Relaxed structures from a DFT study of S on As's site at the As core of the Lomer edge dislocation in GaAs (F-43m)

They can include metastable forms and reference structures, such as a clean host or a free molecule. Learned potentials proposed many of the starting structures, and made any amorphous part.

The defect in the dipole's cell (As279Ga280S, net moment 1 μB), relaxed in r2SCAN:
560
Lattice="19.9079 -20.1493 -2.0116 19.9108 20.1493 1.9971 0 0 16.0337" pbc="T T T"
Ga 20.043 -17.935 -0.015
As 18.109 -16.518 -0.031
As 22.108 -16.526 -0.007
Ga 24.441 -12.274 -0.006
Ga 20.451 -12.236 -0.005
Ga 16.55 -12.14 -0.005
Ga 12.634 -11.982 -0.005
As 26.516 -10.886 -0.009
As 18.535 -10.752 -0.007
As 22.462 -10.805 -0.007
As 10.618 -10.676 -0.005
As 14.64 -10.681 -0.005
Ga 8.633 -6.674 -0.003
Ga 12.599 -6.675 -0.005
Ga 16.499 -6.564 -0.006
Ga 20.37 -6.474 -0.008
Ga 24.38 -6.468 -0.009
Ga 28.463 -6.395 -0.01
Ga 32.542 -6.409 -0.012
As 10.615 -5.362 -0.004
As 6.727 -5.221 -0.003
As 14.505 -5.225 -0.005
As 18.356 -5.037 -0.007
As 22.319 -5.026 -0.008
As 26.356 -4.979 -0.009
As 34.656 -5.006 -0.013
As 30.506 -4.877 -0.011
Ga 9.405 -1.24 -0.004
Ga 11.838 -1.24 -0.004
Ga 36.817 -1.026 -0.014
Ga 5.574 -0.821 -0.001
Ga 15.682 -0.823 -0.006
Ga 1.572 -0.654 0
Ga 19.694 -0.741 -0.007
Ga 23.729 -0.697 -0.008
Ga 33.164 -0.654 -0.012
Ga 27.8 -0.626 -0.01
As 19.571 -19.39 1.954
Ga 18.318 -15.099 1.99
Ga 22.278 -15.118 2.012
As 20.342 -13.663 1.996
As 24.362 -13.728 1.998
As 16.489 -13.533 1.989
Ga 18.533 -9.358 1.998
Ga 22.459 -9.36 1.998
Ga 26.5 -9.399 1.996
Ga 10.617 -9.333 1.999
Ga 14.629 -9.334 1.999
As 8.607 -8.016 2.001
As 12.626 -8.018 1.999
As 16.579 -7.933 1.998
As 20.472 -7.898 1.997
As 24.467 -7.928 1.996
As 28.504 -7.888 1.995
Ga 10.615 -4.031 2.001
Ga 6.844 -3.861 2.001
Ga 14.389 -3.864 2
Ga 18.162 -3.624 1.998
Ga 22.131 -3.595 1.996
Ga 34.737 -3.586 2.015
Ga 26.217 -3.522 1.996
Ga 30.489 -3.385 1.997
As 8.791 -2.51 2
As 12.441 -2.516 2.001
As 5.122 -2.206 2.001
As 16.112 -2.215 1.998
As 20.049 -2.146 1.997
As 24.057 -2.117 1.997
As 28.21 -2.021 1.995
As 32.789 -2.035 2.003
Ga 8.205 1.912 2.004
Ga 13.057 1.907 1.999
Ga 4.096 2.112 2.014
Ga 17.183 2.098 1.997
Ga 21.195 2.147 1.997
Ga 25.122 2.212 1.996
Ga 35.96 2.202 2.012
Ga 28.792 2.68 1.997
Ga 32.267 2.671 1.996
As 10.625 3.105 2.001
As 6.267 3.475 2.004
As 14.996 3.466 1.999
As 19.1 3.585 1.998
As 23.065 3.647 1.996
As 26.77 3.935 1.995
As 34.299 3.918 1.987
As 30.534 4.271 1.992
Ga 8.603 7.716 2.002
Ga 12.633 7.712 2
Ga 16.711 7.862 1.999
Ga 20.7 7.904 1.997
Ga 24.597 8.01 1.996
Ga 28.511 8.171 1.993
As 10.617 9.235 2.001
As 14.631 9.257 2
As 18.686 9.34 1.998
As 22.609 9.399 1.996
As 26.503 9.474 1.994
Ga 24.64 13.596 1.995
Ga 16.741 13.668 1.999
Ga 20.774 13.672 1.997
As 18.811 15.111 1.998
As 22.778 15.125 1.996
As 36.923 -2.211 2.071
Ga 19.957 -17.991 3.988
As 22.054 -16.561 3.998
As 18.085 -16.5 4
Ga 24.438 -12.279 4.003
Ga 16.553 -12.151 3.997
Ga 20.448 -12.241 4.002
Ga 12.634 -11.983 4.002
As 26.513 -10.888 4
As 18.534 -10.755 4.001
As 22.46 -10.808 4.001
As 10.618 -10.676 4.003
As 14.644 -10.687 3.999
Ga 8.633 -6.675 4.005
Ga 12.6 -6.677 4.004
Ga 16.5 -6.564 4.003
Ga 20.37 -6.474 4.001
Ga 24.381 -6.467 4
Ga 28.465 -6.394 4
Ga 32.547 -6.408 4.007
As 10.616 -5.364 4.005
As 6.728 -5.221 4.005
As 14.505 -5.226 4.004
As 18.356 -5.038 4.002
As 22.32 -5.027 4
As 26.358 -4.979 4
As 34.662 -5.009 4.021
As 30.51 -4.877 4.002
Ga 9.404 -1.239 4.005
Ga 11.838 -1.24 4.004
Ga 5.564 -0.817 4.008
Ga 15.683 -0.823 4.003
Ga 1.553 -0.73 4.014
Ga 19.695 -0.741 4.001
Ga 23.731 -0.697 4.001
Ga 37.314 -0.672 4.003
Ga 27.803 -0.624 4
Ga 33.225 -0.632 4.001
As 7.759 0.532 4.006
As 13.485 0.527 4.003
As 3.69 0.703 4.009
As 17.557 0.696 4.001
As 21.588 0.747 4.001
As 25.617 0.828 4
As 35.426 0.831 4.002
As 29.278 1.338 3.999
As 31.767 1.338 3.999
Ga 10.622 4.631 4.006
Ga 6.416 4.915 4.011
Ga 14.834 4.908 4.003
Ga 18.887 5.008 4.003
Ga 22.847 5.06 4.001
Ga 26.679 5.307 4
Ga 34.379 5.297 3.992
Ga 30.528 5.573 3.997
As 8.59 6.213 4.007
As 12.654 6.209 4.005
As 16.798 6.41 4.004
As 20.811 6.484 4.001
As 24.665 6.634 4
As 28.519 6.836 3.997
As 32.542 6.83 3.994
Ga 10.608 10.736 4.007
Ga 14.634 10.744 4.006
Ga 18.684 10.784 4.002
Ga 22.611 10.793 4
Ga 26.513 10.821 3.999
As 16.669 12.216 4.005
As 24.56 12.225 3.998
As 12.622 12.254 4.008
As 20.668 12.253 4.002
Ga 19.014 16.542 3.99
Ga 22.962 16.563 3.982
As 21.064 18.058 3.979
As 19.562 -19.394 6.005
Ga 18.306 -15.085 6.006
Ga 22.263 -15.136 6.003
As 20.338 -13.664 6.005
As 24.35 -13.738 6.003
As 16.48 -13.523 6.006
Ga 18.532 -9.361 6.006
Ga 22.459 -9.362 6.005
Ga 26.5 -9.399 6.003
Ga 10.618 -9.334 6.008
Ga 14.632 -9.342 6.007
As 8.608 -8.017 6.009
As 12.629 -8.023 6.007
As 16.579 -7.935 6.007
As 20.471 -7.9 6.005
As 24.467 -7.929 6.004
As 28.505 -7.888 6.003
Ga 10.619 -4.031 6.009
Ga 6.849 -3.861 6.01
Ga 14.39 -3.864 6.008
Ga 18.164 -3.624 6.006
Ga 22.133 -3.594 6.004
Ga 26.222 -3.52 6.004
Ga 34.814 -3.516 6.002
Ga 30.511 -3.374 6.003
As 8.795 -2.512 6.009
As 12.443 -2.515 6.009
As 5.126 -2.208 6.011
As 16.113 -2.214 6.006
As 20.051 -2.146 6.005
As 24.06 -2.117 6.005
As 36.995 -2.113 5.996
As 28.217 -2.02 6.003
As 32.818 -2.021 6.005
Ga 8.194 1.911 6.011
Ga 13.056 1.907 6.008
Ga 4.067 2.106 6.015
Ga 17.183 2.098 6.006
Ga 21.194 2.147 6.006
Ga 25.12 2.212 6.004
Ga 35.939 2.215 6.006
Ga 28.79 2.678 6.004
Ga 32.259 2.677 6.003
As 10.621 3.104 6.009
As 6.25 3.469 6.011
As 14.996 3.466 6.008
As 19.1 3.585 6.007
As 23.064 3.647 6.005
As 26.769 3.934 6.004
As 34.284 3.929 6
As 30.525 4.274 6.002
Ga 8.602 7.715 6.011
Ga 12.633 7.713 6.01
Ga 16.711 7.862 6.008
Ga 20.7 7.905 6.005
Ga 24.596 8.011 6.004
Ga 28.511 8.171 6.001
As 10.616 9.235 6.011
As 14.631 9.257 6.01
As 18.686 9.341 6.007
As 22.609 9.401 6.005
As 26.503 9.474 6.002
Ga 24.635 13.604 5.995
Ga 16.756 13.678 6.007
Ga 20.774 13.681 6.004
As 18.822 15.128 6.007
As 22.775 15.14 5.991
Ga 19.957 -17.99 8.021
As 22.054 -16.56 8.008
As 18.084 -16.5 8.012
Ga 24.437 -12.28 8.003
Ga 16.552 -12.151 8.015
Ga 20.448 -12.241 8.009
Ga 12.633 -11.983 8.014
As 26.513 -10.889 8.004
As 18.533 -10.755 8.011
As 22.46 -10.808 8.009
As 10.617 -10.675 8.014
As 14.643 -10.687 8.014
Ga 8.635 -6.675 8.013
Ga 12.602 -6.678 8.01
Ga 16.5 -6.565 8.01
Ga 20.371 -6.474 8.008
Ga 24.383 -6.467 8.007
Ga 28.471 -6.391 8.006
Ga 32.566 -6.387 8.005
As 10.618 -5.364 8.012
As 6.729 -5.222 8.014
As 14.506 -5.226 8.011
As 18.357 -5.038 8.01
As 22.321 -5.027 8.008
As 26.361 -4.978 8.008
As 34.687 -4.976 8.003
As 30.518 -4.871 8.006
Ga 9.405 -1.238 8.013
Ga 11.838 -1.239 8.013
Ga 5.562 -0.817 8.015
Ga 15.683 -0.823 8.011
Ga 1.549 -0.728 8.017
Ga 19.695 -0.741 8.01
Ga 23.731 -0.697 8.009
Ga 37.327 -0.689 8.002
Ga 27.805 -0.624 8.007
Ga 33.241 -0.623 8.005
As 7.757 0.531 8.014
As 13.486 0.528 8.011
As 3.687 0.701 8.017
As 17.557 0.696 8.01
As 21.588 0.747 8.01
As 25.617 0.828 8.008
As 35.438 0.828 8.004
As 29.279 1.338 8.007
As 31.767 1.338 8.004
Ga 10.62 4.63 8.013
Ga 6.408 4.912 8.015
Ga 14.834 4.908 8.012
Ga 18.887 5.008 8.011
Ga 22.846 5.061 8.009
Ga 26.679 5.307 8.008
Ga 34.373 5.303 8.004
Ga 30.525 5.575 8.006
As 8.585 6.209 8.013
As 12.654 6.208 8.013
As 16.798 6.41 8.012
As 20.811 6.484 8.01
As 24.665 6.635 8.009
As 28.515 6.839 8.007
As 32.536 6.834 8.005
Ga 10.61 10.737 8.016
Ga 14.639 10.747 8.013
Ga 18.686 10.787 8.01
Ga 22.612 10.796 8.008
Ga 26.511 10.824 8.004
As 16.675 12.222 8.013
As 24.559 12.231 8.001
As 12.625 12.255 8.021
As 20.67 12.258 8.009
Ga 22.985 16.535 8.008
Ga 19.015 16.562 8.011
As 21.096 18.014 8.01
Ga 18.318 -15.099 10.021
Ga 22.278 -15.118 9.996
As 20.342 -13.663 10.015
As 24.362 -13.729 10.008
As 16.488 -13.533 10.023
Ga 18.533 -9.358 10.014
Ga 22.46 -9.36 10.011
Ga 26.501 -9.399 10.008
Ga 10.617 -9.332 10.017
Ga 14.629 -9.334 10.015
As 8.607 -8.016 10.018
As 12.626 -8.018 10.016
As 16.579 -7.933 10.015
As 20.473 -7.898 10.013
As 24.468 -7.928 10.011
As 28.505 -7.888 10.008
Ga 10.619 -4.031 10.016
Ga 6.849 -3.861 10.017
Ga 14.39 -3.864 10.016
Ga 18.164 -3.624 10.014
Ga 22.133 -3.595 10.012
Ga 26.222 -3.521 10.012
Ga 34.814 -3.516 10.005
Ga 30.51 -3.374 10.009
As 8.796 -2.512 10.016
As 12.443 -2.515 10.017
As 5.126 -2.209 10.019
As 16.113 -2.215 10.015
As 20.051 -2.147 10.014
As 24.06 -2.118 10.013
As 36.994 -2.113 10.008
As 28.217 -2.02 10.01
As 32.818 -2.021 10.006
Ga 8.194 1.911 10.018
Ga 13.056 1.907 10.016
Ga 4.067 2.106 10.018
Ga 17.183 2.098 10.014
Ga 21.194 2.147 10.014
Ga 25.12 2.212 10.012
Ga 35.939 2.215 10.002
Ga 28.79 2.677 10.011
Ga 32.259 2.676 10.006
As 10.621 3.104 10.017
As 6.25 3.469 10.018
As 14.996 3.466 10.016
As 19.1 3.585 10.015
As 23.063 3.647 10.013
As 26.769 3.934 10.012
As 34.284 3.929 10.008
As 30.525 4.274 10.01
Ga 8.601 7.714 10.016
Ga 12.635 7.713 10.016
Ga 16.713 7.863 10.016
Ga 20.701 7.907 10.014
Ga 24.597 8.013 10.012
Ga 28.508 8.175 10.011
As 10.615 9.232 10.017
As 14.633 9.258 10.017
As 18.688 9.342 10.015
As 22.61 9.403 10.013
As 26.5 9.481 10.012
Ga 24.643 13.592 10.012
Ga 16.759 13.685 10.016
Ga 20.774 13.681 10.014
As 18.822 15.129 10.015
As 22.786 15.122 10.013
As 19.571 -19.39 10.055
Ga 20.042 -17.935 12.024
As 18.109 -16.517 12.043
As 22.108 -16.526 12.013
Ga 24.441 -12.275 12.012
Ga 20.451 -12.236 12.016
Ga 16.55 -12.14 12.017
Ga 12.634 -11.982 12.021
As 26.516 -10.886 12.012
As 18.535 -10.752 12.018
As 22.462 -10.805 12.016
As 10.618 -10.675 12.021
As 14.64 -10.68 12.019
Ga 8.633 -6.674 12.022
Ga 12.6 -6.675 12.02
Ga 16.5 -6.564 12.019
Ga 20.371 -6.474 12.017
Ga 24.381 -6.467 12.015
Ga 28.465 -6.394 12.012
Ga 32.547 -6.408 12.003
As 10.616 -5.363 12.021
As 6.727 -5.22 12.022
As 14.505 -5.225 12.02
As 18.357 -5.037 12.018
As 22.32 -5.027 12.017
As 26.358 -4.979 12.016
As 34.662 -5.009 11.986
As 30.51 -4.877 12.009
Ga 9.404 -1.239 12.02
Ga 11.838 -1.24 12.021
Ga 5.564 -0.817 12.022
Ga 15.683 -0.823 12.019
Ga 1.553 -0.73 12.019
Ga 19.695 -0.741 12.018
Ga 23.731 -0.697 12.017
Ga 37.314 -0.672 12.001
Ga 27.803 -0.624 12.013
Ga 33.225 -0.632 12.01
As 7.759 0.531 12.023
As 13.486 0.527 12.02
As 3.69 0.704 12.024
As 17.557 0.695 12.018
As 21.588 0.747 12.018
As 25.617 0.828 12.016
As 35.426 0.831 12.006
As 29.278 1.338 12.016
As 31.766 1.337 12.01
Ga 10.622 4.63 12.02
Ga 6.415 4.915 12.018
Ga 14.835 4.908 12.02
Ga 18.887 5.008 12.019
Ga 22.847 5.061 12.017
Ga 26.679 5.307 12.015
Ga 34.379 5.297 12.016
Ga 30.528 5.574 12.014
As 8.589 6.212 12.021
As 12.655 6.209 12.02
As 16.798 6.41 12.02
As 20.811 6.484 12.017
As 24.665 6.635 12.016
As 28.518 6.838 12.015
As 32.541 6.83 12.015
Ga 10.61 10.737 12.017
Ga 14.639 10.747 12.02
Ga 18.686 10.787 12.019
Ga 22.612 10.796 12.018
Ga 26.51 10.825 12.019
As 16.675 12.221 12.018
As 24.558 12.231 12.022
As 12.625 12.254 12.013
As 20.67 12.258 12.019
Ga 22.985 16.535 12.019
Ga 19.015 16.562 12.019
As 21.096 18.014 12.017
As 36.923 -2.211 13.933
S 19.75 -19.229 14.021
Ga 18.308 -15.07 14.023
Ga 22.287 -15.105 14.02
As 20.345 -13.657 14.022
As 24.369 -13.721 14.019
As 16.479 -13.516 14.023
Ga 18.533 -9.357 14.023
Ga 22.46 -9.36 14.021
Ga 26.5 -9.399 14.018
Ga 10.617 -9.332 14.025
Ga 14.629 -9.334 14.024
As 8.607 -8.016 14.026
As 12.626 -8.018 14.024
As 16.579 -7.933 14.024
As 20.473 -7.898 14.022
As 24.468 -7.928 14.02
As 28.504 -7.888 14.017
Ga 10.615 -4.03 14.025
Ga 6.844 -3.861 14.026
Ga 14.389 -3.864 14.024
Ga 18.163 -3.624 14.022
Ga 22.131 -3.595 14.021
Ga 34.737 -3.586 13.992
Ga 26.217 -3.522 14.02
Ga 30.489 -3.385 14.014
As 8.791 -2.51 14.025
As 12.44 -2.515 14.026
As 5.122 -2.206 14.029
As 16.112 -2.214 14.023
As 20.049 -2.146 14.022
As 24.057 -2.117 14.022
As 28.21 -2.021 14.018
As 32.789 -2.035 14.007
Ga 8.205 1.911 14.025
Ga 13.058 1.907 14.024
Ga 4.096 2.112 14.019
Ga 17.183 2.098 14.022
Ga 21.195 2.147 14.022
Ga 25.122 2.212 14.02
Ga 35.96 2.203 13.995
Ga 28.792 2.68 14.018
Ga 32.267 2.671 14.012
As 10.625 3.105 14.025
As 6.267 3.475 14.025
As 14.997 3.466 14.024
As 19.101 3.585 14.023
As 23.065 3.647 14.021
As 26.77 3.935 14.019
As 34.298 3.918 14.021
As 30.533 4.271 14.018
Ga 8.603 7.716 14.024
Ga 12.634 7.712 14.024
Ga 16.712 7.862 14.024
Ga 20.7 7.905 14.022
Ga 24.597 8.011 14.021
Ga 28.511 8.172 14.019
As 10.617 9.235 14.023
As 14.632 9.257 14.024
As 18.686 9.341 14.022
As 22.61 9.401 14.021
As 26.503 9.475 14.021
Ga 24.634 13.605 14.029
Ga 16.756 13.678 14.025
Ga 20.774 13.681 14.024
As 18.821 15.128 14.023
As 22.775 15.141 14.036
As 7.763 0.534 16.031
As 13.485 0.527 16.028
As 3.717 0.723 16.033
As 17.557 0.696 16.026
As 21.588 0.747 16.026
As 25.616 0.828 16.025
As 35.386 0.861 16.02
As 29.27 1.341 16.024
As 31.754 1.342 16.021
Ga 10.623 4.631 16.03
Ga 6.419 4.916 16.031
Ga 14.835 4.908 16.028
Ga 18.887 5.007 16.027
Ga 22.847 5.06 16.026
Ga 26.68 5.306 16.024
Ga 34.379 5.3 16.021
Ga 30.529 5.573 16.022
As 8.592 6.214 16.03
As 12.655 6.209 16.029
As 16.798 6.41 16.028
As 20.811 6.483 16.026
As 24.665 6.634 16.025
As 28.519 6.836 16.023
As 32.54 6.831 16.021
Ga 10.608 10.736 16.028
Ga 14.634 10.744 16.028
Ga 18.684 10.784 16.027
Ga 22.611 10.793 16.026
Ga 26.513 10.821 16.024
As 16.67 12.216 16.026
As 24.56 12.225 16.026
As 12.622 12.254 16.025
As 20.668 12.253 16.025
Ga 19.013 16.542 16.04
Ga 22.962 16.563 16.045
As 21.063 18.058 16.048
